Relaxed surfaces of NdOS (Cmce)

Miller indices refer to the conventional cell with roughly a = 13.0 Å, b = 5.8 Å, c = 5.8 Å. A slab's termination, or an adsorbate's site, needn't be the most stable one. Unless it was free, the lattice is the bulk crystal's, which may come from another functional.

A (311) slab (16 Nd, 16 O and 16 S atoms), relaxed in r2SCAN:
48
Lattice="8.2839 0 0 2.0626 8.9772 0 0 0 26.0196" pbc="T T F"
S 4.156 4.176 7.029
O 2.086 7.884 7.861
O 6.188 7.986 7.983
S 1.047 2.71 8.594
S 7.201 2.697 8.573
Nd 2.168 5.632 8.606
Nd 6.097 5.702 8.605
Nd 8.328 8.657 8.569
Nd 4.082 8.757 8.585
S 4.129 3.237 8.919
O 8.301 6.433 9.241
O 4.099 6.612 9.427
S 8.294 0.596 10.844
O 2.057 5.21 10.906
O 6.209 5.255 10.851
S 3.116 0.145 11.328
S 5.211 0.109 11.305
Nd 6.248 2.955 11.423
Nd 2.028 2.966 11.469
Nd 8.275 6.029 11.591
Nd 4.138 5.977 11.665
O 4.171 3.701 12.252
O 8.246 3.797 12.269
S 2.069 8.131 12.369
S 6.203 6.957 13.651
O 6.248 2.313 13.75
O 2.04 2.409 13.768
Nd 2.072 0.134 14.354
Nd 6.22 0.082 14.429
Nd 4.182 3.145 14.55
Nd 8.246 3.156 14.596
S 3.095 5.966 14.692
S 9.283 6.002 14.714
O 4.153 0.901 15.113
O 8.285 0.856 15.169
S 6.2 5.515 15.175
O 4.174 8.475 16.592
O 8.256 8.655 16.778
S 2.081 2.874 17.101
Nd 0.113 0.408 17.414
Nd 4.043 0.479 17.414
S 5.163 3.401 17.425
S 7.293 3.413 17.447
Nd 4.191 6.331 17.435
Nd 8.229 6.43 17.45
O 2.085 7.102 18.036
O 6.186 7.204 18.159
S 2.054 1.935 18.991

A (111) slab (24 Nd, 24 O and 24 S atoms), relaxed in r2SCAN:
72
Lattice="8.2839 0 0 4.1364 13.6056 0 0 0 27.3523" pbc="T T F"
S 3.064 5.745 8.138
S 9.241 5.787 8.084
S 9.274 12.547 8.138
S 7.167 12.589 8.084
O 8.263 2.386 8.876
O 6.19 9.188 8.876
O 4.154 2.38 8.976
O 10.364 9.183 8.976
Nd 6.197 1.427 9.225
Nd 2.078 1.484 9.179
Nd 4.124 8.23 9.225
Nd 8.289 8.287 9.179
Nd 8.287 4.149 10.362
Nd 4.135 4.156 10.403
S 6.225 6.374 10.402
Nd 6.213 10.952 10.362
Nd 10.346 10.959 10.403
S 4.151 13.177 10.402
O 6.23 3.125 10.781
O 2.052 3.167 10.792
O 4.156 9.928 10.781
O 8.262 9.97 10.792
S 3.084 0.059 11.757
S 5.179 0.064 11.803
S 3.105 6.867 11.803
S 9.294 6.862 11.757
S 8.258 0.218 12.413
S 6.185 7.021 12.413
O 4.146 3.675 12.708
O 8.271 3.693 12.738
O 6.197 10.496 12.738
O 10.356 10.478 12.708
Nd 2.063 2.633 13.076
Nd 6.213 2.635 13.07
Nd 4.139 9.438 13.07
Nd 8.273 9.436 13.076
Nd 4.134 5.429 14.282
Nd 8.284 5.431 14.276
Nd 6.21 12.234 14.276
Nd 10.344 12.231 14.282
O 2.075 4.371 14.614
O 6.2 4.389 14.645
O 4.127 11.192 14.645
O 8.286 11.173 14.614
S 4.162 1.043 14.939
S 10.372 7.846 14.939
S 7.241 1.197 15.549
S 5.168 7.999 15.549
S 1.053 1.202 15.595
S 7.263 8.004 15.595
O 4.117 4.939 16.571
O 8.295 4.897 16.56
O 6.221 11.699 16.56
O 10.327 11.741 16.571
Nd 6.211 3.908 16.949
Nd 4.137 10.71 16.949
S 4.122 1.689 16.951
Nd 2.06 3.915 16.991
S 10.332 8.492 16.951
Nd 8.27 10.718 16.991
Nd 4.149 6.637 18.127
Nd 10.359 13.439 18.127
Nd 8.268 6.58 18.173
Nd 6.194 13.383 18.173
O 6.193 5.684 18.377
O 4.119 12.487 18.377
O 2.083 5.678 18.476
O 8.293 12.481 18.476
S 7.282 2.319 19.214
S 5.208 9.122 19.214
S 1.105 2.277 19.268
S 7.316 9.08 19.268

A (100) slab (8 Nd, 8 O and 8 S atoms), relaxed in r2SCAN:
24
Lattice="5.8537 0 0 0 5.8616 0 0 0 28.4798" pbc="T T F"
S 1.493 1.392 7.719
S 0.1 0.008 8.508
Nd 0.031 2.689 9.88
Nd 2.794 5.794 9.878
O 4.357 4.227 10.85
O 4.287 1.333 11.018
O 1.475 4.227 11.008
O 1.421 1.361 11.137
Nd 5.781 5.67 12.073
Nd 2.927 2.822 12.186
S 2.185 0.599 14.237
S 5.099 2.043 14.236
S 0.726 3.529 14.229
S 3.664 4.974 14.229
Nd 5.836 5.755 16.28
Nd 2.983 2.741 16.392
O 1.489 4.294 17.328
O 4.477 4.265 17.448
O 1.435 1.298 17.457
O 4.407 1.298 17.615
Nd 0.116 2.865 18.587
Nd 2.879 5.622 18.585
S 2.808 2.942 19.959
S 1.414 4.327 20.745

A (421) slab (24 Nd, 24 O and 24 S atoms), relaxed in r2SCAN with the first 27 atoms held:
72
Lattice="9.2111 0 0 3.636 11.8465 0 0 0 27.7454" pbc="T T F"
Nd 6.972 10.524 11.65
O 3.687 1.031 11.835
O 10.11 6.954 11.835
S 8.503 0.034 12.123
S 4.327 8.93 12.112
Nd 10.439 9.263 12.068
S 6.199 4 12.614
S 4.8 6.951 12.625
Nd 7.899 6.618 12.669
O 1.804 3.003 12.902
O 8.228 8.927 12.902
Nd 2.155 5.357 13.087
Nd 8.827 2.712 13.688
O 9.178 5.065 13.873
O 6.39 10.988 13.873
S 6.182 1.117 14.15
Nd 3.083 1.451 14.106
S 4.783 4.069 14.161
S 2.479 8.034 14.652
Nd 4.179 10.652 14.707
S 10.291 10.985 14.663
O 0.872 1.114 14.94
O 7.296 7.038 14.94
Nd 7.646 9.391 15.125
Nd 5.107 6.746 15.725
O 8.245 3.176 15.91
O 5.458 9.1 15.91
O 11.993 10.589 7.852
S 9.895 3.992 7.994
S 2.426 0.865 8.059
Nd 8.708 0.902 8.233
S 8.198 7.61 8.36
S 6.599 10.724 8.555
Nd 9.725 10.351 8.679
O 6.595 0.703 8.879
O 3.638 6.839 8.92
Nd 4.028 9.088 9.072
S 8.395 4.505 9.348
Nd 10.682 6.519 9.611
O 4.585 3.052 9.921
O 11.043 8.854 9.856
S 6.878 7.644 10.002
Nd 4.818 5.269 10.088
Nd 2.451 2.56 10.578
S 8.492 2.842 10.626
S 4.363 11.732 10.619
Nd 5.826 1.394 10.918
O 2.679 4.911 10.863
O 9.149 10.794 10.867
S 2.5 5.21 16.203
Nd 8.591 5.455 16.208
S 10.255 8.113 16.176
S 2.976 3.205 16.583
Nd 6.049 2.753 16.835
O 3.63 11.044 16.931
S 3.992 0.248 17.005
O 6.36 5.149 16.952
Nd 9.455 1.617 17.15
Nd 10.657 10.716 17.696
O 7.321 1.1 17.77
O 4.634 7.258 17.972
Nd 4.917 9.581 18.098
S 8.004 9.125 18.291
S 2.69 0.42 18.679
Nd 2.351 6.972 18.698
S 8.498 7.12 18.844
O 5.271 3.419 18.918
S 9.659 4.107 18.859
O 11.952 9.217 18.916
Nd 5.832 5.593 19.09
Nd 3.098 3.354 19.423
O 3.605 5.48 19.879

A (312) slab (20 Nd, 20 O and 20 S atoms), relaxed in r2SCAN:
60
Lattice="9.2111 0 0 1.761 10.7793 0 0 0 26.6898" pbc="T T F"
O 2.861 8.966 7.841
Nd 9.968 9.604 8.115
S 2.11 4.3 8.629
S 9.356 6.907 8.565
S 7.14 10.669 8.739
O 9.285 0.567 8.919
O 5.452 6.188 8.938
Nd 4.03 10.683 8.946
Nd 3.325 7.03 8.973
S 3.481 2.827 9.133
Nd 6.775 7.787 9.959
O 4.596 8.713 10.044
Nd 6.012 4.259 10.05
O 8.061 3.375 10.173
S 5.677 0.915 10.565
Nd 8.828 1.402 11.004
Nd 9.444 4.977 10.97
S 9.446 9.31 10.978
O 1.885 0.446 11.119
O 7.256 5.898 11.154
S 3.36 5.123 11.368
S 1.648 7.853 11.456
Nd 3.074 2.136 12.233
O 0.921 2.975 12.186
O 6.384 8.404 12.25
Nd 4.222 9.287 12.291
S 5.714 3.576 13.086
S 3.862 6.187 13.076
O 9.145 5.506 13.294
Nd 7.637 10.057 13.3
O 3.692 0.188 13.396
Nd 6.961 6.415 13.39
S 7.123 2.117 13.603
S 10.737 10.286 13.614
Nd 10.377 7.186 14.399
O 8.214 8.069 14.439
O 2.705 2.718 14.504
Nd 9.763 3.558 14.457
S 3.739 8.619 15.234
S 0.266 0.57 15.322
O 7.342 10.575 15.536
O 1.741 5.248 15.57
Nd 3.393 0.717 15.719
Nd 4.009 4.292 15.686
S 5.152 7.162 15.712
S 7.16 4.779 16.125
O 4.777 2.318 16.517
Nd 6.825 1.435 16.64
O 10.002 7.76 16.646
Nd 7.823 8.685 16.731
S 9.356 2.867 17.557
Nd 1.357 5.79 17.744
Nd 2.062 9.443 17.717
O 3.552 5.126 17.771
O 9.146 10.285 17.751
S 7.459 5.804 17.951
S 1.516 1.393 18.061
S 5.242 9.566 18.125
Nd 4.63 6.869 18.575
O 2.526 7.507 18.849

A (110) slab (8 Nd, 8 O and 8 S atoms), relaxed in r2SCAN:
24
Lattice="5.8537 0 0 0 7.1119 0 0 0 25.26" pbc="T T F"
S 3.843 5.665 7.687
Nd 5.82 0.75 8.081
O 4.429 2.253 8.702
O 1.333 2.317 8.762
S 2.292 6.089 9.071
Nd 5.785 3.964 9.507
Nd 2.885 1.927 10.369
S 5.143 6.771 10.632
O 4.355 3.548 11.275
O 1.421 3.592 11.34
S 0.774 0.296 11.964
Nd 2.895 5.191 12.155
Nd 5.822 3.129 13.105
S 3.701 0.911 13.296
O 4.348 4.728 13.92
O 1.428 4.772 13.985
S 2.217 1.549 14.628
Nd 5.812 6.393 14.891
Nd 2.859 4.355 15.753
S 5.219 2.23 16.189
O 4.26 6.003 16.498
O 1.502 6.067 16.558
Nd 2.893 0.458 17.179
S 0.917 2.654 17.573
